Relaxed structures from a DFT study of an O vacancy near the interface of SiO2 on the polar faces of 4H-SiC

They can include metastable forms and reference structures, such as a clean host or a free molecule. Learned potentials proposed many of the starting structures, and made any amorphous part.

A periodic cell (C91H8O62Si120, charge +1, net moment 1 μB), relaxed in r2SCAN:
281
Lattice="11.0972 0 0 -0.4268 11.089 0 -0.8096 0.6209 25.9901" pbc="T T T"
C 4.033 4.637 0.485
C 4.915 1.639 0.633
C 3.157 7.633 0.62
C 10.834 0.116 0.743
C 7.947 1.047 0.717
C 1.868 2.385 0.748
C 0.952 5.303 0.706
C 6.141 6.862 0.681
C 8.263 9.027 0.689
C 2.302 10.566 0.747
C 9.999 3.052 0.765
C 7.014 3.892 0.757
C 9.172 6.07 0.79
C 0.172 8.294 0.792
C 5.289 9.819 0.771
Si 3.608 2.903 1.22
Si 2.737 5.861 1.158
Si 6.577 2.178 1.332
Si 5.715 5.131 1.271
Si 7.835 7.326 1.336
Si 4.864 8.089 1.321
Si 1.883 8.826 1.334
Si 7.018 10.325 1.254
Si 4.018 11.048 1.348
Si 1.441 0.664 1.366
Si 0.587 3.581 1.369
Si 8.721 4.319 1.368
Si -0.24 6.595 1.424
Si 9.967 9.505 1.362
Si 9.618 1.369 1.478
C 2.739 5.843 3.115
C 1.457 0.668 3.25
C 6.585 2.15 3.222
C 3.609 2.898 3.153
C 8.725 4.356 3.245
C 5.716 5.109 3.179
C 7.866 7.317 3.221
C 4.87 8.071 3.207
C 1.896 8.806 3.224
C 9.991 9.522 3.247
C 7.026 10.311 3.179
C 4.025 11.036 3.231
C 9.592 1.388 3.317
C 0.608 3.609 3.25
C -0.23 6.571 3.276
Si 3.174 1.178 3.848
Si 5.298 3.386 3.832
Si 2.33 4.126 3.812
Si 7.426 5.593 3.842
Si 4.439 6.341 3.814
Si 1.489 7.074 3.844
Si 6.582 8.572 3.827
Si 6.161 0.429 3.852
Si 0.2 1.896 3.911
Si 8.288 2.633 3.878
Si 10.434 4.844 3.881
Si 9.571 7.806 3.879
Si 3.598 9.308 3.857
Si 0.609 10.028 3.873
Si 8.716 10.752 3.889
C 6.167 0.413 5.747
C 5.309 3.376 5.736
C 2.339 4.121 5.728
C 7.438 5.591 5.737
C 4.45 6.339 5.721
C 1.49 7.07 5.741
C 6.587 8.562 5.729
C 3.18 1.168 5.754
C 0.196 1.894 5.789
C 8.293 2.628 5.762
C 10.438 4.846 5.762
C 9.581 7.804 5.763
C 3.604 9.3 5.754
C 0.618 10.026 5.769
C 8.721 10.752 5.773
Si 1.479 0.664 6.402
Si 9.576 1.392 6.385
Si 6.584 2.132 6.375
Si 3.61 2.887 6.383
Si 0.636 3.624 6.379
Si 8.725 4.356 6.37
Si 5.727 5.105 6.358
Si 2.76 5.839 6.379
Si -0.218 6.574 6.37
Si 7.863 7.322 6.361
Si 4.883 8.062 6.369
Si 1.906 8.794 6.388
Si 10.009 9.528 6.398
Si 7.013 10.273 6.394
Si 4.035 11.021 6.389
C 8.732 4.352 8.249
C 5.728 5.107 8.243
C -0.211 6.577 8.247
C 7.863 7.328 8.238
C 1.48 0.666 8.293
C 9.577 1.387 8.26
C 6.583 2.121 8.26
C 3.614 2.881 8.285
C 0.645 3.624 8.26
C 2.761 5.838 8.279
C 4.888 8.059 8.266
C 1.908 8.793 8.28
C 10.012 9.531 8.283
C 7.015 10.275 8.288
C 4.036 11.016 8.287
Si 6.995 3.851 8.845
Si 9.165 6.108 8.833
Si 7.877 0.911 8.925
Si 4.886 1.645 8.945
Si 1.913 2.395 8.931
Si 10.042 3.1 8.86
Si 4.037 4.602 8.923
Si 1.058 5.34 8.917
Si 6.167 6.825 8.895
Si 3.192 7.56 8.923
Si 0.202 8.295 8.908
Si 8.299 9.04 8.912
Si 5.312 9.777 8.93
Si 2.335 10.517 8.922
Si -0.661 11.26 8.917
C 10.058 3.084 10.724
C 6.99 3.84 10.696
C 9.167 6.111 10.682
C 7.883 0.914 10.838
C 1.914 2.403 10.837
C 4.044 4.603 10.83
C 1.06 5.335 10.827
C 6.171 6.822 10.792
C 3.2 7.562 10.829
C 0.199 8.289 10.799
C 8.301 9.038 10.807
C 5.316 9.776 10.835
C 2.333 10.517 10.81
C -0.663 11.268 10.809
C 4.886 1.644 10.873
Si 8.733 4.35 11.119
Si 1.477 0.67 11.426
Si 5.775 5.086 11.407
Si -0.252 6.554 11.411
Si 7.885 7.293 11.404
Si 1.902 8.794 11.436
Si 10.017 9.537 11.416
Si 9.59 1.416 11.479
Si 6.61 2.157 11.472
Si 3.608 2.896 11.515
Si 0.61 3.616 11.475
Si 2.772 5.84 11.473
Si 4.907 8.054 11.483
Si 7.025 10.272 11.465
Si 4.027 10.993 11.494
C 8.753 4.321 12.843
C 1.487 0.667 13.281
C 5.829 5.067 13.285
C -0.272 6.52 13.307
C 7.913 7.257 13.296
C 1.89 8.787 13.309
C 10.027 9.546 13.285
C 6.629 2.164 13.405
C 0.578 3.615 13.426
C 2.8 5.851 13.378
C 4.932 8.043 13.424
C 7.031 10.266 13.356
C 4.029 10.971 13.411
C 9.594 1.435 13.46
C 3.597 2.91 13.474
Si 7.647 5.427 13.821
Si 8.364 2.868 13.911
Si 10.206 4.783 13.874
Si 1.431 7.063 13.917
Si 9.609 7.8 13.863
Si 0.629 10.036 13.91
Si 6.174 0.416 13.995
Si 3.174 1.138 13.981
Si 0.237 1.864 14.02
Si 5.359 3.404 13.993
Si 4.574 6.288 13.957
Si 6.675 8.512 13.994
Si 8.739 10.756 13.975
Si 2.264 4.186 14.06
Si 3.569 9.21 14.054
C 8.728 4.401 15.17
H 1.26 7.137 15.362
O 9.56 7.91 15.491
O 6.039 0.415 15.607
O 2.972 1.021 15.611
O 5.527 3.617 15.622
O 4.846 6.155 15.582
O 7.008 8.527 15.624
O 0.685 10.206 15.553
O 8.75 10.472 15.605
O 0.446 1.652 15.677
O 2.029 4.469 15.672
O 3.35 8.951 15.67
Si 1.549 0.538 16.248
Si 8.509 8.954 16.175
H 8.707 4.445 16.256
Si 5.231 4.906 16.567
H 10.399 1.695 17.114
Si 2.435 5.141 17.101
O 2.479 6.754 17.078
Si 3.104 8.251 17.133
Si 6.219 0.727 17.174
O 7.426 1.795 17.305
O 3.91 4.578 17.438
O 6.334 5.245 17.696
O 8.801 8.832 17.733
O 4.872 1.403 17.795
O 4.563 8.184 17.812
O 1.244 11.497 17.847
O 9.981 1.432 17.946
O 6.133 10.381 17.873
O 2.089 9.091 18.074
O 1.508 4.612 18.31
Si 8.599 2.118 18.375
O 8.789 3.735 18.527
Si 5.625 9.047 18.659
O 9.066 6.431 18.956
Si 8.429 7.934 19.028
Si 1.482 10.309 18.957
O 6.808 8.014 19.069
Si 4.529 2.202 19.175
O 2.963 2.615 19.303
Si 5.982 4.983 19.305
O 5.492 3.452 19.418
Si 1.843 3.725 19.639
Si 8.847 4.945 19.643
O 0.06 10.03 19.663
O 8.109 1.414 19.752
H 4.971 5.914 19.799
O 4.904 9.566 19.996
O 0.423 3.1 20.115
O 7.323 5.086 20.219
O 2.515 10.621 20.186
O 4.922 1.168 20.346
O 9.013 8.672 20.331
Si 4.064 10.745 20.69
Si 10.08 9.769 20.841
O 2.373 4.675 20.873
Si -0.719 3.767 21.096
Si 8.629 1.217 21.265
O 9.279 11.088 21.331
O 9.405 2.594 21.659
O 1.057 6.812 21.727
Si 1.557 5.312 22.122
O -0.251 9.11 22.114
O 7.329 0.946 22.215
O 4.517 10.64 22.244
O 0.184 4.426 22.316
Si 0.179 7.709 22.756
Si 5.608 11.525 23.068
O 9.955 6.837 23.184
O 2.417 5.466 23.498
O 5.197 1.57 23.83
O 8.809 4.486 24.094
O 1.117 7.94 24.064
O 4.084 3.712 24.207
O 9.736 2.037 24.283
O 5.009 6.006 24.275
O 3.916 8.211 24.258
O 6.656 8.245 24.267
O 2.374 10.138 24.327
O 8.697 10.37 24.322
O 6.152 10.665 24.316
O -0.019 11.248 24.323
O 2.591 1.606 24.362
Si 9.581 5.9 24.444
Si 3.612 5.18 24.568
Si 4.052 2.216 24.734
Si 5.29 7.518 24.797
Si 2.425 8.585 24.761
Si 7.301 9.669 24.821
Si 1.478 11.335 24.891
Si 9.61 11.633 24.861
Si 8.781 3.132 25.02
O 7.429 2.148 25.314
O -0.111 5.681 25.273
O 8.552 6.794 25.343
H 0.978 3.016 25.643
H 6.23 4.496 25.651
H -0.655 8.868 25.687
H 4.448 10.45 25.668

A periodic cell (C91H8O62Si120, charge +1, net moment 1 μB), relaxed in r2SCAN:
281
Lattice="11.0972 0 0 -0.4268 11.089 0 -0.8096 0.6209 25.9901" pbc="T T T"
C 4.038 4.635 0.49
C 4.914 1.635 0.634
C 3.155 7.627 0.621
C 10.831 0.115 0.744
C 7.944 1.041 0.724
C 1.869 2.381 0.749
C 0.956 5.302 0.716
C 6.141 6.86 0.685
C 8.261 9.025 0.691
C 2.299 10.561 0.747
C 9.999 3.052 0.765
C 7.016 3.889 0.761
C 9.167 6.068 0.802
C 0.168 8.29 0.792
C 5.287 9.815 0.774
Si 3.607 2.897 1.228
Si 2.736 5.854 1.165
Si 6.58 2.175 1.337
Si 5.721 5.128 1.283
Si 7.837 7.319 1.344
Si 4.863 8.084 1.328
Si 1.879 8.819 1.338
Si 7.017 10.32 1.264
Si 1.442 0.661 1.371
Si 0.59 3.579 1.374
Si 8.721 4.317 1.377
Si -0.241 6.586 1.426
Si 9.968 9.5 1.367
Si 4.017 11.042 1.354
Si 9.616 1.366 1.483
C 2.738 5.841 3.116
C 1.455 0.666 3.25
C 6.582 2.149 3.224
C 3.607 2.896 3.153
C 8.724 4.354 3.249
C 5.715 5.109 3.183
C 7.863 7.316 3.224
C 4.867 8.069 3.209
C 1.893 8.804 3.224
C 9.988 9.521 3.248
C 7.022 10.309 3.182
C 4.022 11.034 3.231
C 9.59 1.387 3.317
C 0.606 3.608 3.251
C -0.234 6.57 3.278
Si 3.172 1.176 3.849
Si 5.298 3.384 3.835
Si 2.329 4.123 3.814
Si 7.426 5.591 3.846
Si 4.438 6.338 3.817
Si 1.485 7.07 3.845
Si 6.581 8.569 3.831
Si 6.159 0.427 3.853
Si 0.198 1.894 3.913
Si 8.287 2.63 3.881
Si 10.433 4.842 3.884
Si 9.57 7.803 3.881
Si 3.596 9.304 3.859
Si 0.607 10.024 3.874
Si 8.715 10.749 3.891
C 6.162 0.414 5.747
C 5.305 3.377 5.737
C 2.335 4.122 5.727
C 7.434 5.592 5.739
C 4.447 6.339 5.722
C 1.486 7.07 5.741
C 6.583 8.562 5.731
C 3.176 1.169 5.753
C 0.193 1.894 5.788
C 8.289 2.628 5.763
C 10.435 4.846 5.763
C 9.577 7.804 5.764
C 3.6 9.3 5.754
C 0.614 10.026 5.769
C 8.717 10.752 5.772
Si 1.474 0.665 6.399
Si 9.572 1.392 6.383
Si 6.579 2.134 6.374
Si 3.606 2.889 6.381
Si 0.632 3.625 6.377
Si 8.72 4.357 6.369
Si 5.723 5.107 6.357
Si 2.756 5.84 6.378
Si -0.224 6.575 6.368
Si 7.858 7.324 6.36
Si 4.878 8.063 6.368
Si 1.901 8.795 6.386
Si 10.003 9.529 6.396
Si 7.008 10.275 6.392
Si 4.03 11.023 6.386
C 8.728 4.354 8.249
C 5.724 5.108 8.243
C -0.216 6.579 8.247
C 7.859 7.329 8.239
C 1.476 0.667 8.291
C 9.574 1.388 8.258
C 6.579 2.124 8.259
C 3.61 2.883 8.284
C 0.641 3.625 8.258
C 2.756 5.839 8.278
C 4.884 8.061 8.266
C 1.904 8.794 8.279
C 10.008 9.532 8.282
C 7.011 10.277 8.286
C 4.032 11.017 8.286
Si 6.99 3.855 8.84
Si 9.159 6.111 8.829
Si 7.871 0.914 8.917
Si 4.881 1.649 8.937
Si 1.907 2.398 8.924
Si 10.037 3.103 8.853
Si 4.032 4.606 8.917
Si 1.051 5.343 8.911
Si 6.162 6.827 8.89
Si 3.186 7.563 8.916
Si 0.195 8.298 8.902
Si 8.294 9.043 8.905
Si 5.307 9.78 8.922
Si 2.329 10.52 8.916
Si -0.667 11.263 8.91
C 10.052 3.091 10.718
C 6.986 3.844 10.695
C 9.162 6.115 10.681
C 7.879 0.917 10.833
C 1.909 2.404 10.835
C 4.04 4.605 10.829
C 1.054 5.338 10.825
C 6.167 6.825 10.792
C 3.194 7.564 10.827
C 0.194 8.292 10.797
C 8.296 9.041 10.805
C 5.311 9.779 10.833
C 2.327 10.52 10.809
C -0.667 11.27 10.806
C 4.882 1.646 10.87
Si 8.733 4.35 11.111
Si 1.473 0.671 11.417
Si 5.772 5.088 11.398
Si -0.255 6.556 11.401
Si 7.883 7.295 11.396
Si 1.898 8.795 11.424
Si 10.014 9.538 11.405
Si 7.022 10.274 11.45
Si 9.588 1.42 11.459
Si 6.606 2.159 11.456
Si 3.604 2.896 11.5
Si 0.606 3.617 11.461
Si 2.768 5.84 11.46
Si 4.903 8.055 11.47
Si 4.023 10.994 11.481
C 8.743 4.332 12.839
C 1.48 0.671 13.28
C 5.82 5.073 13.287
C -0.279 6.526 13.306
C 7.904 7.266 13.298
C 1.883 8.79 13.305
C 10.02 9.552 13.281
C 7.025 10.273 13.348
C 9.588 1.445 13.449
C 6.623 2.17 13.397
C 0.572 3.62 13.425
C 2.792 5.854 13.375
C 4.924 8.049 13.423
C 4.024 10.976 13.409
C 3.59 2.913 13.468
Si 7.64 5.434 13.809
Si 8.36 2.871 13.892
Si 10.202 4.788 13.861
Si 4.564 6.293 13.942
Si 1.425 7.066 13.905
Si 9.603 7.805 13.855
Si 0.623 10.037 13.898
Si 8.734 10.769 13.949
Si 6.172 0.422 13.972
Si 3.168 1.142 13.969
Si 0.229 1.867 14.006
Si 5.352 3.405 13.974
Si 2.26 4.185 14.041
Si 6.667 8.52 13.98
Si 3.562 9.214 14.036
C 8.724 4.401 15.161
H 1.26 7.137 15.352
O 9.55 7.926 15.493
O 6.054 0.431 15.598
O 2.968 1.028 15.608
O 5.511 3.609 15.62
O 4.822 6.156 15.584
O 6.997 8.55 15.623
O 0.683 10.202 15.55
O 8.743 10.504 15.591
O 0.429 1.647 15.678
O 2.042 4.458 15.671
O 3.34 8.958 15.665
Si 8.501 8.986 16.141
Si 1.545 0.536 16.228
H 8.708 4.442 16.248
Si 5.211 4.902 16.542
H 10.398 1.638 17.066
Si 2.431 5.143 17.084
O 2.463 6.753 17.094
Si 3.088 8.253 17.111
Si 6.211 0.747 17.151
O 7.429 1.815 17.32
O 3.908 4.593 17.462
O 6.312 5.227 17.703
O 8.792 8.902 17.715
O 4.878 1.449 17.773
O 4.548 8.185 17.8
O 1.236 11.498 17.837
O 10.011 1.446 17.938
O 6.105 10.414 17.888
O 2.082 9.086 18.075
O 1.5 4.603 18.304
Si 8.617 2.08 18.367
O 8.849 3.721 18.571
Si 5.593 9.065 18.642
O 9.038 6.479 18.875
Si 1.477 10.311 18.94
O 6.791 8.037 19.046
Si 8.404 8.013 18.991
Si 4.524 2.189 19.172
O 2.954 2.591 19.3
Si 5.869 5.001 19.285
O 5.443 3.466 19.474
Si 8.676 5.03 19.468
Si 1.869 3.728 19.614
O 0.056 10.032 19.66
O 8.129 1.409 19.754
H 4.886 5.953 19.785
O 4.881 9.548 19.996
O 0.439 3.062 20.104
O 7.25 5.135 20.183
O 2.502 10.631 20.177
O 4.933 1.145 20.321
O 9.008 8.673 20.317
Si 4.048 10.734 20.69
Si -1.004 9.751 20.843
O 2.37 4.654 20.868
Si -0.564 3.562 21.25
Si 8.598 1.157 21.271
O 9.29 11.079 21.331
O 9.375 2.573 21.666
O 1.021 6.764 21.718
Si 1.609 5.316 22.14
O -0.255 9.074 22.105
O 7.302 0.919 22.198
O 4.495 10.636 22.242
O 0.254 4.354 22.379
Si 0.171 7.678 22.771
Si 5.58 11.51 23.086
O 9.951 6.798 23.178
O 2.46 5.484 23.491
O 5.186 1.576 23.818
O 1.132 7.915 24.047
O 8.827 4.465 24.077
O 4.067 3.704 24.198
O 9.735 2.031 24.27
O 5.027 5.999 24.278
O 3.914 8.196 24.256
O 6.652 8.248 24.261
O 2.357 10.121 24.318
O 8.686 10.376 24.313
O 6.144 10.658 24.314
O -0.023 11.248 24.314
O 2.592 1.589 24.352
Si 9.572 5.887 24.467
Si 3.637 5.177 24.599
Si 4.044 2.212 24.746
Si 5.295 7.515 24.81
Si 2.428 8.574 24.772
Si 7.299 9.665 24.834
Si 1.474 11.324 24.899
Si 9.608 11.628 24.873
Si 8.782 3.123 25.033
O 7.433 2.138 25.31
O -0.108 5.677 25.268
O 8.527 6.772 25.338
H 0.98 3.011 25.644
H 6.236 4.496 25.656
H -0.66 8.866 25.687
H 4.444 10.445 25.672

A periodic cell (C91H8O62Si120), relaxed in r2SCAN:
281
Lattice="11.0972 0 0 -0.4268 11.089 0 -0.8096 0.6209 25.9901" pbc="T T T"
C 4.046 4.626 0.491
C 4.922 1.627 0.649
C 3.154 7.612 0.612
C 7.949 1.028 0.735
C 0.956 5.29 0.719
C 6.145 6.852 0.692
C 8.262 9.017 0.694
C 10.836 0.101 0.766
C 1.874 2.371 0.753
C 10 3.039 0.787
C 7.022 3.88 0.772
C 9.171 6.057 0.812
C 0.171 8.279 0.798
C 5.291 9.807 0.779
C 2.309 10.548 0.757
Si 3.614 2.891 1.222
Si 2.74 5.841 1.156
Si 6.585 2.166 1.342
Si 5.723 5.119 1.278
Si 7.841 7.311 1.343
Si 4.862 8.074 1.317
Si 1.885 8.809 1.332
Si 7.022 10.311 1.263
Si 1.449 0.65 1.369
Si 0.593 3.568 1.373
Si 8.727 4.308 1.383
Si -0.237 6.576 1.427
Si 9.97 9.489 1.369
Si 4.021 11.035 1.355
Si 9.622 1.354 1.492
C 2.743 5.837 3.12
C 6.588 2.146 3.234
C 3.612 2.893 3.158
C 5.72 5.105 3.188
C 7.867 7.313 3.23
C 4.869 8.065 3.209
C 1.898 8.797 3.227
C 7.027 10.305 3.188
C 4.028 11.03 3.239
C 1.462 0.662 3.256
C 9.595 1.382 3.33
C 0.612 3.603 3.258
C 8.728 4.351 3.26
C -0.228 6.565 3.285
C 9.992 9.513 3.256
Si 3.178 1.174 3.848
Si 5.303 3.382 3.834
Si 2.334 4.12 3.813
Si 7.43 5.588 3.846
Si 4.441 6.335 3.813
Si 1.491 7.066 3.843
Si 6.584 8.565 3.828
Si 6.165 0.424 3.854
Si 0.205 1.89 3.913
Si 8.292 2.628 3.885
Si 10.439 4.838 3.885
Si 9.575 7.797 3.882
Si 3.6 9.301 3.856
Si 0.613 10.02 3.872
Si 8.72 10.745 3.892
C 5.311 3.379 5.741
C 2.341 4.124 5.732
C 7.439 5.594 5.744
C 4.452 6.341 5.726
C 1.492 7.071 5.746
C 6.587 8.563 5.734
C 6.168 0.416 5.752
C 3.183 1.172 5.757
C 0.2 1.896 5.793
C 8.295 2.631 5.77
C 10.441 4.848 5.769
C 9.583 7.804 5.769
C 3.606 9.301 5.757
C 0.62 10.027 5.772
C 8.722 10.753 5.778
Si 1.481 0.668 6.398
Si 9.578 1.395 6.382
Si 6.585 2.137 6.373
Si 3.612 2.892 6.381
Si 0.639 3.628 6.377
Si 8.726 4.361 6.369
Si 5.728 5.11 6.357
Si 2.761 5.843 6.378
Si -0.217 6.577 6.368
Si 7.863 7.326 6.359
Si 4.883 8.065 6.366
Si 1.906 8.796 6.384
Si 10.009 9.53 6.394
Si 7.014 10.277 6.39
Si 4.036 11.025 6.384
C 5.73 5.115 8.247
C 7.865 7.336 8.241
C 1.483 0.675 8.293
C 9.581 1.397 8.26
C 6.585 2.132 8.261
C 3.617 2.89 8.287
C 0.649 3.634 8.262
C 8.734 4.363 8.253
C 2.763 5.846 8.283
C -0.209 6.585 8.251
C 4.889 8.067 8.268
C 1.91 8.8 8.281
C 10.014 9.539 8.284
C 7.017 10.284 8.287
C 4.037 11.024 8.287
Si 6.997 3.863 8.839
Si 9.166 6.12 8.829
Si 7.878 0.923 8.913
Si 4.887 1.656 8.936
Si 1.914 2.406 8.925
Si 10.045 3.113 8.852
Si 4.038 4.613 8.919
Si 1.059 5.352 8.915
Si 6.168 6.836 8.89
Si 3.192 7.57 8.917
Si 0.202 8.306 8.902
Si 8.3 9.051 8.903
Si 5.312 9.788 8.92
Si 2.335 10.527 8.915
Si -0.66 11.271 8.907
C 10.063 3.108 10.719
C 6.994 3.857 10.696
C 9.169 6.131 10.683
C 7.887 0.932 10.828
C 1.917 2.418 10.838
C 4.047 4.617 10.835
C 1.063 5.355 10.836
C 6.174 6.837 10.795
C 3.201 7.576 10.831
C 0.2 8.305 10.797
C 8.301 9.055 10.804
C 5.316 9.791 10.83
C 2.333 10.532 10.807
C -0.66 11.283 10.802
C 4.89 1.657 10.87
Si 8.741 4.366 11.107
Si 1.48 0.684 11.415
Si 9.598 1.438 11.449
Si 5.78 5.099 11.396
Si -0.251 6.574 11.406
Si 7.89 7.311 11.397
Si 1.903 8.808 11.425
Si 10.02 9.553 11.4
Si 7.025 10.291 11.443
Si 6.615 2.171 11.452
Si 3.613 2.905 11.502
Si 0.618 3.634 11.467
Si 2.779 5.854 11.47
Si 4.909 8.069 11.469
Si 4.028 11.006 11.48
C 8.753 4.354 12.835
C 1.485 0.689 13.274
C 5.831 5.087 13.288
C -0.277 6.551 13.315
C 7.91 7.287 13.303
C 1.886 8.807 13.303
C 10.023 9.574 13.272
C 7.027 10.299 13.335
C 9.6 1.472 13.427
C 6.635 2.187 13.395
C 0.59 3.644 13.438
C 2.809 5.872 13.393
C 4.931 8.069 13.421
C 4.027 10.991 13.403
C 3.604 2.923 13.471
Si 7.652 5.455 13.805
Si 8.372 2.887 13.883
Si 10.214 4.808 13.857
Si 4.588 6.316 13.946
Si 1.431 7.086 13.913
Si 9.604 7.837 13.87
Si 0.624 10.057 13.894
Si 8.739 10.804 13.922
Si 6.17 0.441 13.977
Si 3.17 1.151 13.976
Si 0.239 1.887 14.006
Si 5.364 3.416 13.967
Si 6.671 8.55 13.972
Si 3.565 9.234 14.036
Si 2.288 4.197 14.06
C 8.742 4.414 15.151
H 1.25 7.155 15.358
O 9.533 7.993 15.506
O 0.668 10.22 15.54
O 6.017 0.464 15.594
O 2.958 1.029 15.608
O 5.528 3.623 15.625
O 4.921 6.189 15.591
O 6.988 8.608 15.61
O 8.738 10.577 15.557
O 0.431 1.671 15.667
O 2.156 4.442 15.697
O 3.341 8.978 15.657
Si 8.484 9.076 16.131
Si 1.527 0.551 16.238
H 8.772 4.423 16.236
Si 5.238 4.914 16.529
O 2.479 6.77 17.047
H 10.393 1.785 17.116
Si 2.45 5.161 17.126
Si 3.074 8.277 17.109
Si 6.176 0.806 17.152
O 7.44 1.8 17.286
O 3.985 4.704 17.519
O 4.876 1.585 17.746
O 8.709 9.083 17.707
O 6.352 5.172 17.791
O 4.535 8.19 17.792
O 1.204 11.492 17.834
O 5.98 10.473 17.902
O 9.997 1.551 17.967
O 2.068 9.104 18.06
O 1.51 4.642 18.305
O 8.687 6.512 18.349
Si 8.578 2.133 18.394
O 8.645 3.792 18.44
Si 7.914 5.164 18.679
Si 5.513 9.125 18.665
Si 8.335 8.039 18.872
Si 1.415 10.304 18.948
O 6.74 8.154 19.073
Si 4.404 2.199 19.173
O 2.859 2.598 19.186
Si 5.572 5.041 19.453
O 5.27 3.503 19.606
Si 1.754 3.713 19.645
O -0.016 9.97 19.591
O 8.068 1.468 19.759
H 4.594 6.064 19.767
O 4.761 9.538 20.01
O 0.375 3.101 20.126
O 7.067 5.298 20.057
O 9.141 8.36 20.2
O 2.41 10.61 20.202
O 4.838 1.126 20.276
Si 3.95 10.737 20.714
Si 10.041 9.598 20.778
O 2.417 4.615 20.857
O 9.029 10.787 21.17
Si 8.627 1.114 21.256
O 9.564 2.325 21.698
O 0.965 6.588 21.744
Si 0.2 2.466 21.753
O -0.254 8.973 22.036
O 7.275 0.887 22.167
Si 1.572 5.123 22.178
O 4.441 10.658 22.249
O 0.439 4.045 22.54
Si 0.169 7.581 22.733
Si 5.581 11.502 23.066
O 9.919 6.786 23.203
O 2.527 5.505 23.466
O 5.204 1.558 23.84
O 1.134 7.894 24.008
O 8.778 4.457 24.12
O 4.101 3.69 24.225
O 9.771 2.031 24.34
O 5.067 5.977 24.302
O 3.924 8.17 24.261
O 6.667 8.229 24.272
O 2.374 10.1 24.33
O 8.675 10.384 24.323
O 6.123 10.626 24.3
O 2.606 1.571 24.39
O -0.025 11.17 24.375
Si 9.566 5.858 24.466
Si 3.651 5.169 24.575
Si 2.421 8.541 24.743
Si 4.057 2.196 24.752
Si 5.307 7.499 24.811
Si 7.294 9.661 24.826
Si 1.483 11.302 24.897
Si 9.617 11.616 24.889
Si 8.784 3.113 25.044
O 7.436 2.123 25.328
O -0.113 5.651 25.28
O 8.543 6.766 25.358
H 0.983 3.006 25.647
H 6.244 4.486 25.667
H -0.658 8.854 25.693
H 4.447 10.442 25.677
